Relaxed structures: P21/m ZrSe3(001) on P212121 BaSiO3(001)

5 cells of ZrSe3(001) on 4 of BaSiO3(001), with [100] along [010]; the film is strained by +2.9% and −2.8% in the plane and +0.5% along its normal. The learned potential PET-MAD placed the film on the substrate, for up to three pairs of terminations. DFT then relaxed up to 6 Å on each side of the interface, with the rest of the substrate held and the rest of the film rigid, and the same atoms of each slab alone.

The interface (24 Ba, 72 O, 90 Se, 24 Si and 30 Zr atoms), relaxed in r2SCAN+rVV10:
240
Lattice="0 5.5765 0 -18.2777 0 0 0 0 60.48" pbc="T T F"
O -14.805 2.272 7.923
O -10.235 2.272 7.923
O -5.666 2.272 7.923
O -1.097 2.272 7.923
Ba -17.02 3.793 8.213
Ba -12.45 3.793 8.213
Ba -7.881 3.793 8.213
Ba -3.311 3.793 8.213
O -14.811 5.154 8.71
O -10.241 5.154 8.71
O -5.672 5.154 8.71
O -1.102 5.154 8.71
Si -14.507 1.128 8.979
Si -9.937 1.128 8.979
Si -5.368 1.128 8.979
Si -0.798 1.128 8.979
O -17.437 1.173 9.36
O -12.868 1.173 9.36
O -8.299 1.173 9.36
O -3.729 1.173 9.36
O -15.151 1.515 10.489
O -10.582 1.515 10.489
O -6.013 1.515 10.489
O -1.443 1.515 10.489
Si -16.775 1.656 10.808
Si -12.206 1.656 10.808
Si -7.636 1.656 10.808
Si -3.067 1.656 10.808
O -17.072 3.227 10.997
O -12.503 3.227 10.997
O -7.934 3.227 10.997
O -3.364 3.227 10.997
Ba -14.733 4.535 11.663
Ba -10.164 4.535 11.663
Ba -5.594 4.535 11.663
Ba -1.025 4.535 11.663
O -17.119 0.664 12.012
O -12.549 0.664 12.012
O -7.98 0.664 12.012
O -3.41 0.664 12.012
O -14.866 3.43 14.047
O -10.297 3.43 14.047
O -5.727 3.43 14.047
O -1.158 3.43 14.047
Ba -17.224 1.756 14.37
Ba -12.654 1.756 14.37
Ba -8.085 1.756 14.37
Ba -3.515 1.756 14.37
O -14.879 0.448 14.957
O -10.31 0.448 14.957
O -5.741 0.448 14.957
O -1.171 0.448 14.957
Si -15.179 4.471 15.221
Si -10.61 4.471 15.221
Si -6.04 4.471 15.221
Si -1.471 4.471 15.221
O -16.802 4.358 15.589
O -12.232 4.358 15.589
O -7.663 4.358 15.589
O -3.093 4.358 15.589
O -14.517 4.007 16.679
O -9.948 4.007 16.679
O -5.378 4.007 16.679
O -0.809 4.007 16.679
Si -17.464 3.893 17.048
Si -12.895 3.893 17.048
Si -8.325 3.893 17.048
Si -3.756 3.893 17.048
O -17.164 2.341 17.311
O -12.595 2.341 17.311
O -8.025 2.341 17.311
O -3.456 2.341 17.311
Ba -14.939 1.032 17.898
Ba -10.37 1.032 17.898
Ba -5.8 1.032 17.898
Ba -1.231 1.032 17.898
O -17.151 4.935 18.222
O -12.582 4.935 18.222
O -8.012 4.935 18.222
O -3.443 4.935 18.222
O -14.811 2.123 20.262
O -10.232 2.143 20.255
O -5.667 2.137 20.259
O -1.11 2.116 20.267
Ba -17.008 3.815 20.593
Ba -12.437 3.816 20.59
Ba -7.868 3.818 20.588
Ba -3.299 3.816 20.591
O -10.211 5.14 21.239
O -5.639 5.133 21.245
O -14.777 5.125 21.268
O -1.065 5.117 21.276
Si -9.902 1.129 21.447
Si -14.473 1.117 21.459
Si -5.337 1.123 21.451
Si -0.769 1.111 21.463
O -8.279 1.25 21.782
O -17.42 1.253 21.777
O -12.848 1.252 21.781
O -3.711 1.25 21.78
O -15.135 1.603 22.909
O -10.566 1.611 22.897
O -5.998 1.6 22.904
O -1.428 1.59 22.918
Si -16.773 1.667 23.271
Si -12.201 1.669 23.277
Si -7.635 1.668 23.28
Si -3.069 1.667 23.276
O -17.079 3.222 23.517
O -12.511 3.224 23.518
O -7.935 3.227 23.511
O -3.363 3.227 23.51
Ba -14.725 4.545 24.044
Ba -5.594 4.549 24.02
Ba -10.155 4.554 24.009
Ba -1.025 4.54 24.057
O -17.082 0.543 24.351
O -12.498 0.549 24.362
O -7.944 0.557 24.371
O -3.391 0.555 24.364
Se -17.192 2.855 27.164
Se -13.529 2.861 27.189
Se -9.879 2.87 27.224
Se -6.239 2.868 27.213
Se -2.58 2.859 27.174
Se -17.198 0.507 27.338
Se -13.558 0.515 27.308
Se -9.89 0.524 27.284
Se -6.215 0.522 27.288
Se -2.553 0.512 27.318
Zr -15.381 1.738 28.907
Zr -11.728 1.72 28.907
Zr -8.052 1.713 28.91
Zr -4.38 1.726 28.904
Zr -0.736 1.743 28.907
Se -15.368 4.517 29.818
Se -11.713 4.51 29.816
Se -8.055 4.508 29.816
Se -4.398 4.513 29.816
Se -0.744 4.519 29.818
Se -17.195 1.734 30.925
Se -13.54 1.728 30.915
Se -9.884 1.723 30.904
Se -6.225 1.725 30.905
Se -2.572 1.731 30.918
Zr -17.194 4.518 31.821
Zr -13.539 4.518 31.821
Zr -9.883 4.518 31.821
Zr -6.228 4.518 31.821
Zr -2.572 4.518 31.821
Se -15.367 0.098 33.512
Se -11.711 0.098 33.512
Se -8.056 0.098 33.512
Se -4.4 0.098 33.512
Se -0.744 0.098 33.512
Se -15.367 3.317 33.458
Se -11.711 3.317 33.458
Se -8.055 3.317 33.458
Se -4.4 3.317 33.458
Se -0.744 3.317 33.458
Se -17.193 1.836 36.721
Se -13.538 1.836 36.721
Se -9.882 1.836 36.721
Se -6.227 1.836 36.721
Se -2.571 1.836 36.721
Se -17.194 4.195 36.773
Se -13.538 4.195 36.773
Se -9.883 4.195 36.773
Se -6.227 4.195 36.773
Se -2.572 4.195 36.773
Zr -15.366 2.994 38.411
Zr -11.71 2.994 38.411
Zr -8.055 2.994 38.411
Zr -4.399 2.994 38.411
Zr -0.744 2.994 38.411
Se -15.366 0.212 39.33
Se -11.71 0.212 39.33
Se -8.055 0.212 39.33
Se -4.399 0.212 39.33
Se -0.744 0.212 39.33
Se -17.194 2.993 40.415
Se -13.538 2.993 40.415
Se -9.883 2.993 40.415
Se -6.227 2.993 40.415
Se -2.571 2.993 40.415
Zr -17.194 0.212 41.335
Zr -13.539 0.212 41.335
Zr -9.883 0.212 41.335
Zr -6.228 0.212 41.335
Zr -2.572 0.212 41.335
Se -15.367 1.368 43.025
Se -11.711 1.368 43.025
Se -8.056 1.368 43.025
Se -4.4 1.368 43.025
Se -0.744 1.368 43.025
Se -15.367 4.587 42.971
Se -11.711 4.587 42.971
Se -8.055 4.587 42.971
Se -4.4 4.587 42.971
Se -0.744 4.587 42.971
Se -17.193 3.106 46.235
Se -13.538 3.106 46.235
Se -9.882 3.106 46.235
Se -6.227 3.106 46.235
Se -2.571 3.106 46.235
Se -17.194 5.465 46.286
Se -13.538 5.465 46.286
Se -9.883 5.465 46.286
Se -6.227 5.465 46.286
Se -2.572 5.465 46.286
Zr -15.366 4.264 47.925
Zr -11.71 4.264 47.925
Zr -8.055 4.264 47.925
Zr -4.399 4.264 47.925
Zr -0.744 4.264 47.925
Se -15.366 1.479 48.858
Se -11.711 1.479 48.858
Se -8.055 1.479 48.858
Se -4.4 1.479 48.858
Se -0.744 1.479 48.858
Se -17.193 4.264 49.921
Se -13.537 4.264 49.921
Se -9.882 4.264 49.921
Se -6.226 4.264 49.921
Se -2.571 4.264 49.921
Zr -17.197 1.48 50.854
Zr -13.542 1.48 50.854
Zr -9.886 1.48 50.854
Zr -6.23 1.48 50.854
Zr -2.575 1.48 50.854
Se -15.374 0.303 52.509
Se -11.718 0.303 52.509
Se -8.062 0.303 52.509
Se -4.407 0.303 52.509
Se -0.751 0.303 52.509
Se -15.364 2.648 52.524
Se -11.708 2.648 52.524
Se -8.053 2.648 52.524
Se -4.397 2.648 52.524
Se -0.742 2.648 52.524

The strained slab of P21/m ZrSe3(001) alone (90 Se and 30 Zr atoms), relaxed in r2SCAN+rVV10:
120
Lattice="0 5.5765 0 -18.2777 0 0 0 0 38.4" pbc="T T F"
Se -17.188 0.551 6.574
Se -13.532 0.555 6.569
Se -9.876 0.554 6.57
Se -6.221 0.554 6.57
Se -2.565 0.554 6.57
Se -17.192 2.904 6.573
Se -13.537 2.908 6.578
Se -9.882 2.907 6.577
Se -6.226 2.908 6.577
Se -2.571 2.908 6.576
Zr -15.362 1.727 8.231
Zr -11.707 1.727 8.231
Zr -8.051 1.727 8.231
Zr -4.396 1.728 8.231
Zr -0.74 1.727 8.231
Se -15.362 4.518 9.145
Se -11.707 4.518 9.145
Se -8.051 4.518 9.145
Se -4.396 4.519 9.145
Se -0.74 4.518 9.145
Se -17.19 1.727 10.236
Se -13.534 1.726 10.236
Se -9.879 1.727 10.236
Se -6.223 1.727 10.236
Se -2.567 1.727 10.236
Zr -17.19 4.519 11.149
Zr -13.534 4.519 11.149
Zr -9.879 4.519 11.149
Zr -6.223 4.519 11.149
Zr -2.568 4.519 11.149
Se -15.362 0.099 12.839
Se -11.707 0.099 12.839
Se -8.051 0.099 12.839
Se -4.396 0.099 12.839
Se -0.74 0.099 12.839
Se -15.362 3.318 12.785
Se -11.707 3.318 12.785
Se -8.051 3.318 12.785
Se -4.396 3.318 12.785
Se -0.74 3.318 12.785
Se -17.189 1.837 16.049
Se -13.534 1.837 16.049
Se -9.878 1.837 16.049
Se -6.223 1.837 16.049
Se -2.567 1.837 16.049
Se -17.189 4.196 16.1
Se -13.534 4.196 16.1
Se -9.879 4.196 16.1
Se -6.223 4.196 16.1
Se -2.567 4.196 16.1
Zr -15.362 2.995 17.739
Zr -11.706 2.995 17.739
Zr -8.051 2.995 17.739
Zr -4.395 2.995 17.739
Zr -0.74 2.995 17.739
Se -15.361 0.213 18.658
Se -11.706 0.213 18.658
Se -8.05 0.213 18.658
Se -4.395 0.213 18.658
Se -0.739 0.213 18.658
Se -17.189 2.995 19.743
Se -13.534 2.995 19.743
Se -9.878 2.995 19.743
Se -6.223 2.995 19.743
Se -2.567 2.995 19.743
Zr -17.19 0.213 20.662
Zr -13.534 0.213 20.662
Zr -9.879 0.213 20.662
Zr -6.223 0.213 20.662
Zr -2.568 0.213 20.662
Se -15.362 4.588 22.299
Se -11.707 4.588 22.299
Se -8.051 4.588 22.299
Se -4.396 4.588 22.299
Se -0.74 4.588 22.299
Se -15.362 1.369 22.353
Se -11.707 1.369 22.353
Se -8.051 1.369 22.353
Se -4.396 1.369 22.353
Se -0.74 1.369 22.353
Se -17.189 3.108 25.563
Se -13.534 3.108 25.563
Se -9.878 3.108 25.563
Se -6.223 3.108 25.563
Se -2.567 3.108 25.563
Se -17.189 5.466 25.614
Se -13.534 5.466 25.614
Se -9.879 5.466 25.614
Se -6.223 5.466 25.614
Se -2.567 5.466 25.614
Zr -15.362 4.265 27.253
Zr -11.706 4.265 27.253
Zr -8.051 4.265 27.253
Zr -4.395 4.265 27.253
Zr -0.74 4.265 27.253
Se -15.362 1.48 28.185
Se -11.707 1.48 28.185
Se -8.051 1.48 28.185
Se -4.396 1.48 28.185
Se -0.74 1.48 28.185
Se -17.189 4.265 29.249
Se -13.533 4.265 29.249
Se -9.877 4.265 29.249
Se -6.222 4.265 29.249
Se -2.567 4.265 29.249
Zr -17.193 1.481 30.182
Zr -13.537 1.481 30.182
Zr -9.882 1.481 30.182
Zr -6.226 1.481 30.182
Zr -2.571 1.481 30.182
Se -15.369 0.304 31.837
Se -11.714 0.304 31.837
Se -8.058 0.304 31.837
Se -4.403 0.304 31.837
Se -0.747 0.304 31.837
Se -15.36 2.65 31.852
Se -11.704 2.65 31.852
Se -8.049 2.65 31.852
Se -4.393 2.65 31.852
Se -0.738 2.65 31.852
